Relaxed structures from a DFT study of N2 adsorbed on bare RuAl(110)

They can include metastable forms and reference structures, such as a clean host or a free molecule. Learned potentials proposed many of the starting structures, and made any amorphous part.

A slab (Al32N2Ru32), relaxed in r2SCAN+rVV10 with the first 32 atoms held:
66
Lattice="11.9071 0 0 -5.9535 8.4196 0 0 0 23" pbc="T T F"
Al 1.488 0 5
Al 4.465 0 5
Al 7.442 0 5
Al 10.419 0 5
Ru 0 2.105 5
Ru 2.977 2.105 5
Ru 5.954 2.105 5
Ru 8.93 2.105 5
Al -1.488 4.21 5
Al 1.488 4.21 5
Al 4.465 4.21 5
Al 7.442 4.21 5
Ru -2.977 6.315 5
Ru 0 6.315 5
Ru 2.977 6.315 5
Ru 5.954 6.315 5
Ru 0 0 7.105
Ru 2.977 0 7.105
Ru 5.954 0 7.105
Ru 8.93 0 7.105
Al -1.488 2.105 7.105
Al 1.488 2.105 7.105
Al 4.465 2.105 7.105
Al 7.442 2.105 7.105
Ru -2.977 4.21 7.105
Ru 0 4.21 7.105
Ru 2.977 4.21 7.105
Ru 5.954 4.21 7.105
Al -4.465 6.315 7.105
Al -1.488 6.315 7.105
Al 1.488 6.315 7.105
Al 4.465 6.315 7.105
Al 1.5 0 9.189
Al 4.454 0 9.189
Al 7.451 0 9.208
Al 10.409 0 9.208
Ru 0.003 2.097 9.19
Ru 2.977 2.111 9.189
Ru 5.95 2.097 9.191
Ru 8.93 2.101 9.202
Al -1.48 4.207 9.186
Al 1.48 4.213 9.186
Al 4.473 4.212 9.187
Al 7.434 4.208 9.187
Ru -2.976 6.309 9.189
Ru -0.003 6.322 9.19
Ru 2.977 6.318 9.202
Ru 5.957 6.323 9.191
Ru 2.977 0 11.298
Ru 5.919 0.003 11.269
Al -1.481 2.096 11.278
Al 1.492 2.109 11.285
Al 4.459 2.114 11.287
Al 7.437 2.1 11.281
Ru -2.973 4.212 11.271
Ru 0 4.21 11.292
Ru 2.973 4.208 11.27
Ru 5.954 4.21 11.289
Al -4.458 6.306 11.287
Al -1.492 6.31 11.285
Al 1.481 6.324 11.278
Al 4.47 6.319 11.281
Ru -5.919 8.416 11.268
Ru 8.931 0 11.453
N 8.931 0 13.418
N 8.932 -0.001 14.529

A slab (Al32N2Ru32), relaxed in r2SCAN+rVV10 with the first 32 atoms held:
66
Lattice="11.9071 0 0 -5.9535 8.4196 0 0 0 23" pbc="T T F"
Al 1.488 0 5
Al 4.465 0 5
Al 7.442 0 5
Al 10.419 0 5
Ru 0 2.105 5
Ru 2.977 2.105 5
Ru 5.954 2.105 5
Ru 8.93 2.105 5
Al -1.488 4.21 5
Al 1.488 4.21 5
Al 4.465 4.21 5
Al 7.442 4.21 5
Ru -2.977 6.315 5
Ru 0 6.315 5
Ru 2.977 6.315 5
Ru 5.954 6.315 5
Ru 0 0 7.105
Ru 2.977 0 7.105
Ru 5.954 0 7.105
Ru 8.93 0 7.105
Al -1.488 2.105 7.105
Al 1.488 2.105 7.105
Al 4.465 2.105 7.105
Al 7.442 2.105 7.105
Ru -2.977 4.21 7.105
Ru 0 4.21 7.105
Ru 2.977 4.21 7.105
Ru 5.954 4.21 7.105
Al -4.465 6.315 7.105
Al -1.488 6.315 7.105
Al 1.488 6.315 7.105
Al 4.465 6.315 7.105
Al 1.48 0.003 9.186
Al 4.473 0.002 9.187
Ru -0.003 2.112 9.19
Ru 2.977 2.109 9.201
Ru 5.957 2.113 9.191
Ru 8.931 2.099 9.188
Al -1.5 4.21 9.189
Al 1.498 4.209 9.208
Al 4.456 4.21 9.208
Al 7.454 4.21 9.189
Ru -2.977 6.321 9.189
Ru -0.003 6.307 9.191
Ru 2.977 6.311 9.202
Ru 5.957 6.307 9.189
Al 1.481 8.417 9.188
Al 4.473 8.417 9.186
Ru 0 0.001 11.291
Ru 5.954 0 11.289
Ru 8.934 0.003 11.271
Al 1.481 2.115 11.277
Al 4.47 2.11 11.281
Al 7.449 2.097 11.287
Al 10.415 2.101 11.285
Ru -2.977 4.21 11.298
Ru -0.034 4.214 11.268
Ru 5.988 4.207 11.268
Al -4.462 6.32 11.285
Al -1.495 6.324 11.287
Al 1.484 6.311 11.281
Al 4.473 6.306 11.278
Ru -2.98 8.418 11.27
Ru 2.976 4.21 11.453
N 2.972 4.211 13.418
N 2.967 4.21 14.529

A slab (Al32N2Ru32), relaxed in r2SCAN+rVV10 with the first 32 atoms held:
66
Lattice="11.9071 0 0 -5.9535 8.4196 0 0 0 23" pbc="T T F"
Al 1.488 0 5
Al 4.465 0 5
Al 7.442 0 5
Al 10.419 0 5
Ru 0 2.105 5
Ru 2.977 2.105 5
Ru 5.954 2.105 5
Ru 8.93 2.105 5
Al -1.488 4.21 5
Al 1.488 4.21 5
Al 4.465 4.21 5
Al 7.442 4.21 5
Ru -2.977 6.315 5
Ru 0 6.315 5
Ru 2.977 6.315 5
Ru 5.954 6.315 5
Ru 0 0 7.105
Ru 2.977 0 7.105
Ru 5.954 0 7.105
Ru 8.93 0 7.105
Al -1.488 2.105 7.105
Al 1.488 2.105 7.105
Al 4.465 2.105 7.105
Al 7.442 2.105 7.105
Ru -2.977 4.21 7.105
Ru 0 4.21 7.105
Ru 2.977 4.21 7.105
Ru 5.954 4.21 7.105
Al -4.465 6.315 7.105
Al -1.488 6.315 7.105
Al 1.488 6.315 7.105
Al 4.465 6.315 7.105
Al 1.479 0.001 9.208
Al 4.477 0 9.189
Al 7.43 0.001 9.189
Al 10.428 0 9.208
Ru 0 2.102 9.202
Ru 2.98 2.098 9.189
Ru 5.953 2.111 9.188
Ru 8.927 2.097 9.191
Al -1.496 4.208 9.187
Al 1.497 4.207 9.186
Al 4.457 4.213 9.186
Al 7.45 4.212 9.188
Ru -2.974 6.323 9.191
Ru 0 6.309 9.189
Ru 2.974 6.323 9.19
Ru 5.954 6.319 9.201
Ru 5.954 0 11.299
Ru 8.896 0.003 11.268
Al 1.497 2.097 11.278
Al 4.469 2.109 11.284
Al 7.435 2.113 11.286
Al 10.414 2.102 11.282
Ru -2.977 4.21 11.289
Ru 0.004 4.213 11.27
Ru 2.977 4.21 11.292
Ru 5.95 4.208 11.271
Al -4.461 6.32 11.281
Al -1.482 6.306 11.287
Al 1.485 6.31 11.285
Al 4.458 6.325 11.279
Ru -2.942 8.416 11.268
Ru 0.001 0.002 11.454
N 0.006 0.005 13.419
N 0.01 0.008 14.53

A slab (Al32N2Ru32), relaxed in rev-vdW-DF2 with the first 32 atoms held:
66
Lattice="11.9714 0 0 -5.9857 8.465 0 0 0 23.1242" pbc="T T F"
Al 1.496 0 5.027
Al 4.489 0 5.027
Al 7.482 0 5.027
Al 10.475 0 5.027
Ru 0 2.116 5.027
Ru 2.993 2.116 5.027
Ru 5.986 2.116 5.027
Ru 8.978 2.116 5.027
Al -1.496 4.233 5.027
Al 1.496 4.233 5.027
Al 4.489 4.233 5.027
Al 7.482 4.233 5.027
Ru -2.993 6.349 5.027
Ru 0 6.349 5.027
Ru 2.993 6.349 5.027
Ru 5.986 6.349 5.027
Ru 0 0 7.143
Ru 2.993 0 7.143
Ru 5.986 0 7.143
Ru 8.978 0 7.143
Al -1.496 2.116 7.143
Al 1.496 2.116 7.143
Al 4.489 2.116 7.143
Al 7.482 2.116 7.143
Ru -2.993 4.233 7.143
Ru 0 4.233 7.143
Ru 2.993 4.233 7.143
Ru 5.986 4.233 7.143
Al -4.489 6.349 7.143
Al -1.496 6.349 7.143
Al 1.496 6.349 7.143
Al 4.489 6.349 7.143
Al 1.508 0 9.23
Al 4.478 0 9.23
Ru 0.003 2.108 9.239
Ru 2.993 2.122 9.238
Ru 5.982 2.107 9.24
Al -1.488 4.229 9.229
Al 1.488 4.236 9.229
Al 4.498 4.235 9.23
Al 7.474 4.23 9.23
Ru -2.993 6.343 9.238
Ru -0.003 6.357 9.239
Ru 5.989 6.358 9.241
Al 7.495 0 9.254
Al 10.462 0.001 9.254
Ru 8.978 2.111 9.251
Ru 2.993 6.354 9.251
Ru 2.993 0 11.337
Ru 5.948 0.002 11.312
Ru -2.99 4.235 11.312
Ru 0 4.232 11.334
Ru 2.99 4.23 11.312
Ru 5.986 4.232 11.331
Ru -5.948 8.464 11.312
Al -1.49 2.11 11.359
Al 1.5 2.123 11.37
Al 4.484 2.126 11.372
Al 7.477 2.112 11.362
Al -4.484 6.34 11.372
Al -1.5 6.342 11.371
Al 1.49 6.356 11.359
Al 4.495 6.352 11.362
Ru 8.979 0 11.503
N 8.979 0 13.47
N 8.98 -0.001 14.591

A slab (Al32N2Ru32), relaxed in vdW-DF2 with the first 32 atoms held:
66
Lattice="12.2309 0 0 -6.1155 8.6486 0 0 0 23.6256" pbc="T T F"
Al 1.528 0 5.136
Al 4.586 0 5.136
Al 7.644 0 5.136
Al 10.702 0 5.136
Ru 0 2.162 5.136
Ru 3.058 2.162 5.136
Ru 6.116 2.162 5.136
Ru 9.173 2.162 5.136
Al -1.529 4.324 5.136
Al 1.529 4.324 5.136
Al 4.586 4.324 5.136
Al 7.644 4.324 5.136
Ru -3.058 6.487 5.136
Ru 0 6.487 5.136
Ru 3.058 6.487 5.136
Ru 6.116 6.487 5.136
Ru 0 0 7.298
Ru 3.058 0 7.298
Ru 6.116 0 7.298
Ru 9.173 0 7.298
Al -1.528 2.162 7.298
Al 1.529 2.162 7.298
Al 4.586 2.162 7.298
Al 7.644 2.162 7.298
Ru -3.058 4.324 7.298
Ru 0 4.324 7.298
Ru 3.058 4.324 7.298
Ru 6.116 4.324 7.298
Al -4.586 6.487 7.298
Al -1.528 6.487 7.298
Al 1.529 6.487 7.298
Al 4.586 6.487 7.298
Al 1.542 0 9.428
Al 4.574 0 9.428
Ru 0.003 2.153 9.434
Ru 3.058 2.168 9.434
Ru 6.113 2.153 9.436
Ru 9.173 2.153 9.449
Al -1.52 4.321 9.427
Al 1.52 4.327 9.427
Al 4.595 4.327 9.428
Al 7.636 4.322 9.428
Ru -3.058 6.481 9.434
Ru -0.002 6.495 9.434
Ru 3.058 6.496 9.45
Ru 6.118 6.496 9.436
Al 7.662 0 9.457
Al 10.684 0.001 9.457
Ru 3.058 0 11.588
Ru 6.079 0.002 11.558
Al -1.522 2.157 11.595
Al 1.532 2.167 11.611
Al 4.582 2.171 11.613
Al 7.639 2.16 11.598
Ru -3.054 4.33 11.56
Ru 0 4.324 11.583
Ru 3.054 4.319 11.56
Ru 6.116 4.324 11.58
Al -1.532 6.481 11.611
Al 1.521 6.492 11.595
Al 4.592 6.487 11.598
Al 7.649 6.478 11.613
Ru -6.08 8.647 11.558
Ru 9.173 0 11.779
N 9.174 0 13.82
N 9.174 -0.001 14.94

A slab (Al32N2Ru32), relaxed in RPBE with the first 32 atoms held:
66
Lattice="12.0857 0 0 -6.0428 8.5458 0 0 0 23.345" pbc="T T F"
Al 1.51 0 5.075
Al 4.532 0 5.075
Al 7.554 0 5.075
Al 10.575 0 5.075
Ru 0 2.137 5.075
Ru 3.022 2.137 5.075
Ru 6.043 2.137 5.075
Ru 9.064 2.137 5.075
Al -1.51 4.273 5.075
Al 1.51 4.273 5.075
Al 4.532 4.273 5.075
Al 7.554 4.273 5.075
Ru -3.022 6.41 5.075
Ru 0 6.41 5.075
Ru 3.022 6.41 5.075
Ru 6.043 6.41 5.075
Ru 0 0 7.212
Ru 3.022 0 7.212
Ru 6.043 0 7.212
Ru 9.064 0 7.212
Al -1.51 2.137 7.212
Al 1.51 2.137 7.212
Al 4.532 2.137 7.212
Al 7.554 2.137 7.212
Ru -3.022 4.273 7.212
Ru 0 4.273 7.212
Ru 3.022 4.273 7.212
Ru 6.043 4.273 7.212
Al -4.532 6.41 7.212
Al -1.51 6.41 7.212
Al 1.51 6.41 7.212
Al 4.532 6.41 7.212
Al 1.524 0 9.325
Al 4.519 0 9.325
Al 7.569 0 9.349
Al 10.56 0.001 9.349
Ru 0.002 2.127 9.321
Ru 3.021 2.143 9.319
Ru 6.041 2.127 9.322
Ru 9.064 2.133 9.333
Al -1.501 4.27 9.323
Al 1.501 4.276 9.323
Al 4.542 4.275 9.324
Al 7.544 4.271 9.324
Ru -3.021 6.403 9.319
Ru -0.002 6.419 9.321
Ru 3.022 6.413 9.333
Ru 6.045 6.42 9.322
Ru 6.008 0.002 11.424
Al -1.506 2.129 11.444
Al 7.55 2.131 11.447
Ru -3.019 4.278 11.426
Ru 0 4.273 11.449
Ru 3.019 4.268 11.426
Ru 6.043 4.273 11.447
Al 1.506 6.417 11.444
Al 4.535 6.414 11.447
Ru -6.008 8.544 11.424
Ru 3.022 0 11.454
Al 1.514 2.141 11.452
Al 4.527 2.144 11.454
Al -4.527 6.403 11.454
Al -1.514 6.405 11.452
Ru 9.065 0 11.636
N 9.065 0 13.618
N 9.066 -0.001 14.744
